Relaxed structures from a DFT study of P at the Σ3 (112)[1-10] symmetric tilt grain boundary in fcc Cu

They can include metastable forms and reference structures, such as a clean host or a free molecule. Learned potentials proposed many of the starting structures, and made any amorphous part.

A periodic cell (Cu231P), relaxed in r2SCAN with the first 20 atoms held:
232
Lattice="5.0567 6.1932 0 -5.0567 6.1932 0 0 0 42.5377" pbc="T T T"
Cu 0 0.061 0.922
Cu -1.264 4.151 0.874
Cu 1.264 4.15 0.874
Cu -2.528 6.254 0.922
Cu 0 6.254 0.922
Cu 2.528 6.254 0.922
Cu -1.264 10.344 0.874
Cu 1.264 10.344 0.874
Cu -2.529 3.63 40.982
Cu 0 3.63 40.982
Cu 2.529 3.63 40.982
Cu 0 9.823 40.982
Cu -3.793 5.758 41.424
Cu -1.264 5.758 41.424
Cu 1.264 5.758 41.424
Cu 3.793 5.758 41.424
Cu -1.264 1.926 42.401
Cu 1.264 1.926 42.401
Cu -1.264 8.119 42.401
Cu 1.264 8.119 42.401
Cu 0.001 2.327 2.026
Cu -2.527 8.52 2.025
Cu 0.001 8.52 2.026
Cu 2.53 8.52 2.026
Cu -3.791 6.574 2.958
Cu -1.263 6.574 2.958
Cu 1.266 6.574 2.958
Cu 3.794 6.574 2.958
Cu -2.525 4.489 3.244
Cu 0.003 4.489 3.244
Cu 2.531 4.489 3.242
Cu 0.003 10.682 3.243
Cu -1.262 2.523 4.213
Cu 1.267 2.523 4.213
Cu -1.262 8.717 4.213
Cu 1.266 8.716 4.213
Cu 0.002 0.47 5.032
Cu -2.527 6.663 5.032
Cu 0.001 6.662 5.032
Cu 2.529 6.663 5.032
Cu -1.263 4.598 5.564
Cu 1.265 4.598 5.563
Cu -1.264 10.792 5.561
Cu 1.264 10.791 5.563
Cu 0.001 2.562 6.401
Cu -2.528 8.755 6.402
Cu 0 8.755 6.402
Cu 2.529 8.755 6.401
Cu -3.793 6.683 7.162
Cu -1.265 6.682 7.162
Cu 1.263 6.683 7.162
Cu 3.792 6.683 7.16
Cu -2.531 4.621 7.809
Cu -0.002 4.621 7.809
Cu 2.527 4.621 7.807
Cu -0.003 10.815 7.808
Cu -1.267 2.566 8.588
Cu 1.262 2.566 8.588
Cu -1.267 8.759 8.59
Cu 1.262 8.759 8.589
Cu -0.004 0.498 9.325
Cu -2.532 6.691 9.326
Cu -0.004 6.691 9.326
Cu 2.525 6.691 9.325
Cu -1.269 4.63 10.022
Cu 1.26 4.63 10.019
Cu -1.269 10.822 10.021
Cu 1.258 10.823 10.02
Cu -0.005 2.569 10.777
Cu -2.534 8.762 10.778
Cu -0.005 8.762 10.778
Cu 2.524 8.762 10.777
Cu -3.799 6.698 11.504
Cu -1.27 6.698 11.506
Cu 1.258 6.699 11.504
Cu 3.787 6.697 11.505
Cu -2.538 4.634 12.216
Cu -0.004 4.634 12.215
Cu 2.521 4.634 12.217
Cu -0.007 10.827 12.217
Cu -1.272 2.571 12.973
Cu 1.257 2.573 12.973
Cu -1.272 8.766 12.973
Cu 1.256 8.766 12.974
Cu -0.008 0.509 13.686
Cu -2.538 6.703 13.688
Cu -0.007 6.703 13.688
Cu 2.519 6.702 13.687
Cu -1.273 4.637 14.395
Cu 1.26 4.638 14.41
Cu 3.784 4.637 14.409
Cu 1.25 10.832 14.41
Cu -0.008 2.576 15.177
Cu -2.537 8.771 15.179
Cu -0.01 8.771 15.179
Cu 2.517 8.769 15.178
Cu -3.807 6.712 15.868
Cu -1.275 6.714 15.862
Cu 1.258 6.712 15.868
Cu 3.782 6.71 15.861
Cu -2.537 4.643 16.569
Cu -0.014 4.644 16.568
Cu 2.527 4.64 16.603
Cu -0.02 10.833 16.604
Cu -1.277 2.575 17.391
Cu 1.252 2.582 17.403
Cu -1.277 8.78 17.405
Cu 1.251 8.775 17.404
Cu -0.015 0.522 18.032
Cu -2.538 6.725 18.025
Cu -0.017 6.726 18.025
Cu 2.517 6.715 18.033
Cu -3.777 4.644 18.733
Cu -1.276 4.628 18.734
Cu 1.225 4.645 18.731
Cu 3.78 4.632 18.826
Cu -0.013 2.606 19.697
Cu -2.547 8.799 19.696
Cu -0.01 8.799 19.696
Cu 2.514 8.798 19.697
Cu -3.79 6.693 20.147
Cu -1.278 6.657 20.14
Cu 1.232 6.694 20.147
Cu 3.778 6.713 20.15
Cu -1.28 4.279 21.131
Cu 1.241 4.274 21.127
Cu 1.257 10.464 21.129
P -1.281 10.448 21.174
Cu -1.278 8.278 22.107
Cu 1.212 2.034 22.19
Cu -1.278 2.054 22.191
Cu 2.524 6.115 22.154
Cu -2.538 6.16 22.174
Cu -0.021 6.161 22.174
Cu 1.289 8.226 22.193
Cu -0.025 12.308 22.154
Cu -2.539 3.916 23.302
Cu -0.018 3.917 23.3
Cu 2.508 3.891 23.298
Cu -0.009 10.084 23.299
Cu -3.814 5.875 24.208
Cu -1.279 5.876 24.218
Cu 1.257 5.875 24.207
Cu 3.778 5.89 24.233
Cu -0.013 1.77 24.544
Cu -2.54 7.952 24.54
Cu -0.015 7.951 24.541
Cu 2.514 7.961 24.545
Cu -1.278 3.745 25.49
Cu 1.255 3.743 25.482
Cu -1.278 9.935 25.488
Cu 1.245 9.935 25.483
Cu -2.542 5.803 26.293
Cu -0.011 5.803 26.293
Cu 2.512 5.8 26.3
Cu -0.01 11.993 26.301
Cu -1.276 1.67 26.845
Cu 1.253 1.67 26.846
Cu 1.252 7.863 26.848
Cu -1.275 7.864 26.851
Cu -2.542 3.71 27.671
Cu -0.01 3.71 27.671
Cu 2.516 3.709 27.676
Cu -0.011 9.903 27.677
Cu -3.801 5.78 28.433
Cu -1.275 5.78 28.43
Cu 1.252 5.779 28.433
Cu 3.782 5.779 28.43
Cu -0.01 1.648 29.086
Cu -2.538 7.841 29.087
Cu -0.009 7.841 29.087
Cu 2.519 7.841 29.087
Cu -1.273 3.703 29.858
Cu 1.254 3.702 29.863
Cu -1.274 9.895 29.863
Cu 1.256 9.895 29.863
Cu -2.536 5.768 30.598
Cu -0.009 5.768 30.598
Cu 2.52 5.769 30.597
Cu -0.009 11.962 30.597
Cu -1.271 1.636 31.296
Cu 1.257 1.636 31.297
Cu -1.271 7.829 31.295
Cu 1.257 7.829 31.296
Cu -2.534 3.695 32.05
Cu -0.008 3.695 32.05
Cu 2.521 3.696 32.05
Cu -0.007 9.889 32.05
Cu -3.799 5.758 32.778
Cu -1.27 5.758 32.779
Cu 1.258 5.758 32.778
Cu 3.786 5.758 32.779
Cu -0.005 1.628 33.49
Cu -2.533 7.822 33.49
Cu -0.006 7.822 33.49
Cu 2.523 7.821 33.49
Cu -1.269 3.688 34.246
Cu 1.259 3.688 34.244
Cu -1.269 9.882 34.246
Cu 1.26 9.882 34.244
Cu -2.532 5.75 34.962
Cu -0.004 5.75 34.962
Cu 2.524 5.75 34.962
Cu -0.004 11.943 34.962
Cu -1.267 1.621 35.675
Cu 1.261 1.621 35.675
Cu -1.267 7.815 35.676
Cu 1.261 7.815 35.675
Cu -2.531 3.682 36.451
Cu -0.003 3.682 36.451
Cu 2.525 3.682 36.451
Cu -0.002 9.875 36.451
Cu -3.794 5.739 37.141
Cu -1.266 5.739 37.141
Cu 1.262 5.739 37.141
Cu 3.791 5.739 37.141
Cu -0.001 1.615 37.85
Cu 2.527 7.809 37.85
Cu -2.529 7.809 37.851
Cu 0 7.809 37.851
Cu -1.265 3.673 38.678
Cu 1.264 3.673 38.678
Cu -1.265 9.866 38.677
Cu 1.264 9.867 38.679
Cu -2.529 5.725 39.305
Cu 0 5.725 39.304
Cu 2.528 5.724 39.305
Cu 0 11.918 39.305
Cu -1.263 1.609 40.011
Cu 1.265 1.609 40.012
Cu -1.263 7.802 40.011
Cu 1.266 7.802 40.012

A periodic cell (Cu231P), relaxed in r2SCAN with the first 20 atoms held:
232
Lattice="5.0567 6.1932 0 -5.0567 6.1932 0 0 0 42.5377" pbc="T T T"
Cu 0 0.061 0.922
Cu -1.264 4.151 0.874
Cu 1.264 4.15 0.874
Cu -2.528 6.254 0.922
Cu 0 6.254 0.922
Cu 2.528 6.254 0.922
Cu -1.264 10.344 0.874
Cu 1.264 10.344 0.874
Cu -2.529 3.63 40.982
Cu 0 3.63 40.982
Cu 2.529 3.63 40.982
Cu 0 9.823 40.982
Cu -3.793 5.758 41.424
Cu -1.264 5.758 41.424
Cu 1.264 5.758 41.424
Cu 3.793 5.758 41.424
Cu -1.264 1.926 42.401
Cu 1.264 1.926 42.401
Cu -1.264 8.119 42.401
Cu 1.264 8.119 42.401
Cu 0.001 2.33 2.026
Cu -2.527 8.524 2.025
Cu 0.001 8.523 2.025
Cu 2.53 8.523 2.026
Cu -3.791 6.583 2.96
Cu -1.263 6.583 2.96
Cu 1.266 6.583 2.96
Cu 3.794 6.583 2.96
Cu -2.525 4.498 3.237
Cu 0.003 4.498 3.239
Cu 2.531 4.498 3.237
Cu 0.003 10.691 3.236
Cu -1.262 2.538 4.212
Cu 1.267 2.539 4.212
Cu -1.262 8.732 4.212
Cu 1.266 8.732 4.212
Cu 0.002 0.491 5.034
Cu -2.527 6.684 5.034
Cu 0.002 6.684 5.035
Cu 2.53 6.684 5.034
Cu -1.264 4.62 5.557
Cu 1.265 4.62 5.558
Cu -1.263 10.813 5.556
Cu 1.265 10.813 5.558
Cu 0.001 2.587 6.4
Cu -2.527 8.78 6.401
Cu 0 8.78 6.401
Cu 2.529 8.78 6.4
Cu -3.794 6.711 7.162
Cu -1.265 6.711 7.162
Cu 1.264 6.71 7.162
Cu 3.792 6.71 7.162
Cu -2.531 4.651 7.806
Cu -0.003 4.651 7.806
Cu 2.526 4.651 7.805
Cu -0.003 10.844 7.805
Cu -1.267 2.599 8.587
Cu 1.261 2.599 8.587
Cu -1.267 8.792 8.589
Cu 1.262 8.792 8.588
Cu -0.004 0.533 9.326
Cu -2.532 6.726 9.324
Cu -0.004 6.726 9.325
Cu 2.525 6.726 9.326
Cu -3.797 4.665 10.018
Cu -1.27 4.665 10.021
Cu 1.259 4.665 10.017
Cu 3.788 4.665 10.019
Cu -0.005 2.608 10.778
Cu -2.534 8.8 10.777
Cu -0.004 8.8 10.777
Cu 2.523 8.801 10.778
Cu -3.797 6.737 11.503
Cu -1.27 6.737 11.505
Cu 1.256 6.737 11.503
Cu 3.786 6.737 11.506
Cu -2.538 4.676 12.22
Cu -0.005 4.676 12.22
Cu 2.521 4.675 12.215
Cu -0.007 10.869 12.216
Cu -1.272 2.619 12.974
Cu 1.259 2.616 12.973
Cu -1.271 8.81 12.97
Cu 1.255 8.809 12.973
Cu -0.006 0.557 13.681
Cu -0.009 6.75 13.69
Cu 2.518 6.75 13.681
Cu -2.536 6.75 13.69
Cu -3.808 4.686 14.411
Cu -1.273 4.692 14.406
Cu 1.261 4.686 14.409
Cu 3.784 4.685 14.406
Cu -0.008 2.631 15.172
Cu -2.538 8.817 15.18
Cu -0.01 8.817 15.182
Cu 2.518 8.823 15.172
Cu 3.783 6.776 15.845
Cu -3.806 6.755 15.866
Cu -1.275 6.774 15.875
Cu 1.258 6.755 15.866
Cu -2.535 4.69 16.581
Cu -0.014 4.691 16.581
Cu 2.514 4.682 16.59
Cu -0.008 10.875 16.593
Cu -1.275 2.62 17.404
Cu 1.226 2.608 17.398
Cu -1.276 8.835 17.429
Cu 1.281 8.801 17.398
Cu -0.005 0.567 18.038
Cu -2.538 6.769 18.036
Cu -0.011 6.771 18.036
Cu 2.515 6.76 18.036
Cu -1.273 4.685 18.744
P 3.78 4.694 18.704
Cu -3.8 4.682 18.752
Cu 1.253 4.684 18.751
Cu -0.015 2.655 19.717
Cu 2.523 8.848 19.715
Cu -2.553 8.854 19.713
Cu 0.002 8.857 19.713
Cu 3.781 6.708 20.142
Cu -3.779 6.74 20.174
Cu -1.274 6.73 20.159
Cu 1.229 6.742 20.173
Cu -1.277 4.383 21.134
Cu 1.221 4.375 21.15
Cu -1.276 10.575 21.058
Cu 1.282 10.567 21.152
Cu -1.277 2.138 22.095
Cu 1.252 2.144 22.127
Cu -1.276 8.349 22.099
Cu 1.252 8.337 22.128
Cu -0.012 0.038 22.205
Cu -2.533 6.24 22.221
Cu -0.018 6.24 22.221
Cu 2.517 6.231 22.205
Cu -2.534 3.945 23.299
Cu -0.021 3.946 23.298
Cu 2.523 3.956 23.269
Cu -0.021 10.149 23.27
Cu -3.807 5.876 24.243
Cu 1.252 5.876 24.243
Cu 3.779 5.88 24.242
Cu -1.277 5.877 24.253
Cu -0.015 1.772 24.481
Cu -2.542 7.969 24.477
Cu -0.015 7.969 24.478
Cu 2.514 7.965 24.483
Cu -1.278 3.72 25.486
Cu 1.254 3.722 25.471
Cu -1.279 9.916 25.469
Cu 1.246 9.915 25.471
Cu -2.544 5.766 26.314
Cu -0.012 5.766 26.314
Cu 2.515 5.766 26.31
Cu -0.014 11.96 26.31
Cu -1.278 1.641 26.819
Cu 1.25 1.641 26.814
Cu -1.278 7.834 26.812
Cu 1.252 7.834 26.814
Cu -2.545 3.672 27.667
Cu -0.01 3.672 27.667
Cu 2.516 3.672 27.665
Cu -0.014 9.866 27.665
Cu -3.806 5.746 28.434
Cu -1.276 5.746 28.434
Cu 1.253 5.745 28.433
Cu 3.781 5.746 28.432
Cu -0.01 1.615 29.071
Cu -2.539 7.807 29.068
Cu -0.01 7.807 29.068
Cu 2.518 7.808 29.07
Cu -1.274 3.669 29.852
Cu 1.255 3.668 29.855
Cu -1.274 9.862 29.854
Cu 1.253 9.862 29.855
Cu -2.538 5.738 30.595
Cu -0.009 5.738 30.595
Cu 2.519 5.739 30.595
Cu -0.009 11.932 30.595
Cu -1.272 1.608 31.285
Cu 1.256 1.607 31.286
Cu -1.272 7.801 31.284
Cu 1.256 7.801 31.286
Cu -2.536 3.669 32.044
Cu -0.009 3.669 32.044
Cu 2.521 3.669 32.045
Cu -0.008 9.862 32.045
Cu -3.799 5.734 32.775
Cu -1.271 5.734 32.775
Cu 1.257 5.734 32.774
Cu 3.786 5.734 32.774
Cu -0.006 1.605 33.483
Cu -2.534 7.799 33.483
Cu -0.006 7.799 33.483
Cu 2.523 7.799 33.482
Cu -1.27 3.668 34.24
Cu 1.258 3.668 34.24
Cu -1.269 9.861 34.241
Cu 1.259 9.861 34.239
Cu -2.533 5.732 34.959
Cu -0.005 5.732 34.958
Cu 2.524 5.732 34.958
Cu -0.004 11.925 34.959
Cu -1.268 1.605 35.671
Cu 1.261 1.605 35.671
Cu -1.267 7.798 35.672
Cu 1.261 7.799 35.67
Cu -2.532 3.668 36.447
Cu -0.003 3.668 36.447
Cu 2.525 3.668 36.447
Cu -0.003 9.861 36.447
Cu -3.795 5.727 37.14
Cu -1.266 5.727 37.139
Cu 1.262 5.727 37.139
Cu 3.79 5.727 37.139
Cu -0.001 1.605 37.848
Cu -2.53 7.799 37.848
Cu -0.001 7.799 37.848
Cu 2.527 7.799 37.848
Cu -1.265 3.666 38.675
Cu 1.263 3.666 38.676
Cu -1.265 9.859 38.675
Cu 1.264 9.86 38.676
Cu -2.529 5.719 39.304
Cu 0 5.719 39.304
Cu 2.528 5.719 39.304
Cu 0 11.912 39.304
Cu -1.263 1.606 40.01
Cu 1.265 1.606 40.011
Cu -1.264 7.799 40.01
Cu 1.265 7.799 40.011

A periodic cell (Cu231P), relaxed in r2SCAN with the first 20 atoms held:
232
Lattice="5.0567 6.1932 0 -5.0567 6.1932 0 0 0 42.5377" pbc="T T T"
Cu 0 0.061 0.922
Cu -1.264 4.151 0.874
Cu 1.264 4.15 0.874
Cu -2.528 6.254 0.922
Cu 0 6.254 0.922
Cu 2.528 6.254 0.922
Cu -1.264 10.344 0.874
Cu 1.264 10.344 0.874
Cu -2.529 3.63 40.982
Cu 0 3.63 40.982
Cu 2.529 3.63 40.982
Cu 0 9.823 40.982
Cu -3.793 5.758 41.424
Cu -1.264 5.758 41.424
Cu 1.264 5.758 41.424
Cu 3.793 5.758 41.424
Cu -1.264 1.926 42.401
Cu 1.264 1.926 42.401
Cu -1.264 8.119 42.401
Cu 1.264 8.119 42.401
Cu 0.001 2.332 2.024
Cu -2.527 8.525 2.023
Cu 0.001 8.526 2.024
Cu 2.53 8.525 2.023
Cu -3.791 6.589 2.959
Cu -1.263 6.589 2.959
Cu 1.266 6.589 2.96
Cu 3.794 6.589 2.959
Cu -2.525 4.504 3.229
Cu 0.003 4.504 3.229
Cu 2.531 4.504 3.228
Cu 0.003 10.697 3.229
Cu -1.262 2.549 4.208
Cu 1.267 2.549 4.207
Cu -1.262 8.742 4.208
Cu 1.267 8.742 4.207
Cu 0.002 0.505 5.031
Cu -2.527 6.699 5.031
Cu 0.001 6.698 5.032
Cu 2.53 6.698 5.031
Cu -1.263 4.634 5.549
Cu 1.265 4.634 5.548
Cu -1.264 10.828 5.548
Cu 1.265 10.828 5.548
Cu 0.001 2.604 6.394
Cu -2.528 8.797 6.394
Cu 0 8.797 6.394
Cu 2.529 8.797 6.394
Cu -3.793 6.729 7.156
Cu -1.265 6.729 7.157
Cu 1.263 6.729 7.156
Cu 3.792 6.729 7.155
Cu -2.531 4.67 7.795
Cu -0.002 4.67 7.795
Cu 2.526 4.67 7.795
Cu -0.003 10.863 7.795
Cu -1.267 2.619 8.579
Cu 1.262 2.619 8.579
Cu -1.267 8.812 8.579
Cu 1.262 8.812 8.579
Cu -0.004 0.554 9.317
Cu -2.532 6.747 9.318
Cu -0.004 6.746 9.318
Cu 2.525 6.746 9.317
Cu -3.798 4.688 10.007
Cu -1.269 4.687 10.007
Cu 1.26 4.687 10.007
Cu 3.788 4.687 10.007
Cu -0.005 2.631 10.767
Cu -2.533 8.824 10.767
Cu -0.005 8.823 10.767
Cu 2.524 8.823 10.767
Cu -3.799 6.762 11.495
Cu -1.27 6.762 11.496
Cu 1.259 6.761 11.495
Cu 3.787 6.762 11.495
Cu -2.536 4.701 12.201
Cu -0.007 4.701 12.201
Cu 2.521 4.701 12.202
Cu -0.007 10.894 12.202
Cu -1.272 2.642 12.961
Cu 1.256 2.642 12.96
Cu -1.272 8.836 12.96
Cu 1.257 8.835 12.96
Cu -0.009 0.582 13.678
Cu -2.538 6.776 13.676
Cu -0.007 6.776 13.676
Cu 2.52 6.775 13.678
Cu -3.801 4.712 14.387
Cu -1.274 4.712 14.386
Cu 1.254 4.712 14.387
Cu 3.783 4.713 14.389
Cu -0.009 2.653 15.165
Cu -2.539 8.846 15.163
Cu -0.009 8.847 15.164
Cu 2.518 8.847 15.166
Cu -3.803 6.79 15.857
Cu -1.275 6.79 15.853
Cu 1.253 6.79 15.857
Cu 3.782 6.795 15.857
Cu -2.538 4.724 16.564
Cu -0.014 4.723 16.563
Cu 2.516 4.725 16.561
Cu -0.01 10.918 16.561
Cu -1.276 2.676 17.394
Cu 1.252 2.668 17.386
Cu -1.276 8.857 17.384
Cu 1.252 8.86 17.388
Cu -0.017 0.622 18.018
Cu -2.544 6.807 18.021
Cu -0.011 6.807 18.021
Cu 2.519 6.815 18.019
Cu -3.806 4.728 18.722
Cu -1.277 4.741 18.738
Cu 1.252 4.729 18.721
Cu 3.78 4.737 18.716
Cu -0.022 2.706 19.695
Cu -2.562 8.911 19.66
Cu 0.005 8.911 19.661
Cu 2.523 8.899 19.695
Cu -3.826 6.754 20.14
Cu -1.278 6.78 20.142
Cu 1.269 6.755 20.141
Cu 3.778 6.744 20.154
Cu -1.28 4.437 21.134
Cu 1.204 4.455 21.12
Cu -1.281 10.587 21.113
Cu 1.293 10.646 21.121
P -1.274 8.405 21.94
Cu -1.277 2.177 22.084
Cu 1.236 2.19 22.06
Cu 1.267 8.38 22.064
Cu -0.016 0.06 22.213
Cu -2.527 6.336 22.24
Cu -0.034 6.336 22.24
Cu 2.516 6.252 22.213
Cu 2.525 3.895 23.28
Cu -2.542 3.972 23.276
Cu -0.015 3.974 23.274
Cu -0.025 10.088 23.281
Cu -3.822 5.847 24.235
Cu 1.264 5.847 24.234
Cu 3.778 5.846 24.239
Cu -1.279 5.837 24.273
Cu -0.014 1.77 24.442
Cu 2.515 7.962 24.445
Cu -2.553 7.924 24.574
Cu -0.002 7.923 24.577
Cu -1.278 3.697 25.481
Cu 1.25 3.709 25.474
Cu -1.278 9.906 25.499
Cu 1.252 9.902 25.475
Cu -2.548 5.766 26.315
Cu -0.007 5.765 26.315
Cu 2.515 5.763 26.311
Cu -0.013 11.956 26.312
Cu -1.276 1.63 26.813
Cu 1.242 1.639 26.837
Cu -1.276 7.83 26.848
Cu 1.263 7.831 26.839
Cu -2.538 3.672 27.668
Cu -0.014 3.672 27.668
Cu 2.512 3.674 27.679
Cu -0.008 9.867 27.679
Cu -3.802 5.745 28.438
Cu -1.275 5.746 28.439
Cu 1.252 5.744 28.439
Cu 3.781 5.741 28.434
Cu -0.013 1.614 29.076
Cu -2.54 7.807 29.082
Cu -0.008 7.808 29.082
Cu 2.523 7.808 29.076
Cu -1.274 3.67 29.859
Cu 1.251 3.669 29.864
Cu -1.274 9.86 29.863
Cu 1.257 9.863 29.864
Cu -2.537 5.739 30.602
Cu -0.009 5.738 30.602
Cu 2.52 5.738 30.598
Cu -0.01 11.932 30.598
Cu -1.272 1.609 31.293
Cu 1.255 1.608 31.292
Cu -1.271 7.8 31.294
Cu 1.258 7.801 31.292
Cu 2.521 3.67 32.05
Cu -2.535 3.67 32.052
Cu -0.009 3.67 32.052
Cu -0.007 9.863 32.05
Cu -3.8 5.735 32.779
Cu -1.271 5.734 32.781
Cu 1.258 5.735 32.779
Cu 3.786 5.735 32.778
Cu -0.006 1.606 33.489
Cu -2.534 7.8 33.488
Cu -0.005 7.8 33.488
Cu 2.523 7.799 33.488
Cu -1.269 3.669 34.247
Cu 1.259 3.669 34.244
Cu -1.269 9.862 34.244
Cu 1.259 9.862 34.245
Cu -2.533 5.732 34.963
Cu -0.004 5.732 34.962
Cu 2.524 5.732 34.962
Cu -0.004 11.925 34.962
Cu -1.267 1.605 35.675
Cu 1.261 1.605 35.675
Cu -1.267 7.8 35.675
Cu 1.261 7.799 35.675
Cu -2.531 3.668 36.451
Cu -0.003 3.668 36.451
Cu 2.525 3.668 36.45
Cu -0.003 9.861 36.451
Cu -3.795 5.727 37.142
Cu -1.266 5.727 37.141
Cu 1.262 5.727 37.142
Cu 3.791 5.727 37.141
Cu -0.001 1.605 37.85
Cu -2.53 7.798 37.851
Cu -0.001 7.799 37.851
Cu 2.527 7.799 37.85
Cu -1.265 3.666 38.677
Cu 1.264 3.666 38.677
Cu -1.265 9.859 38.677
Cu 1.264 9.86 38.678
Cu -2.529 5.718 39.305
Cu 0 5.719 39.305
Cu 2.528 5.718 39.305
Cu 0 11.912 39.305
Cu -1.263 1.606 40.012
Cu 1.265 1.605 40.012
Cu -1.263 7.798 40.012
Cu 1.266 7.799 40.012
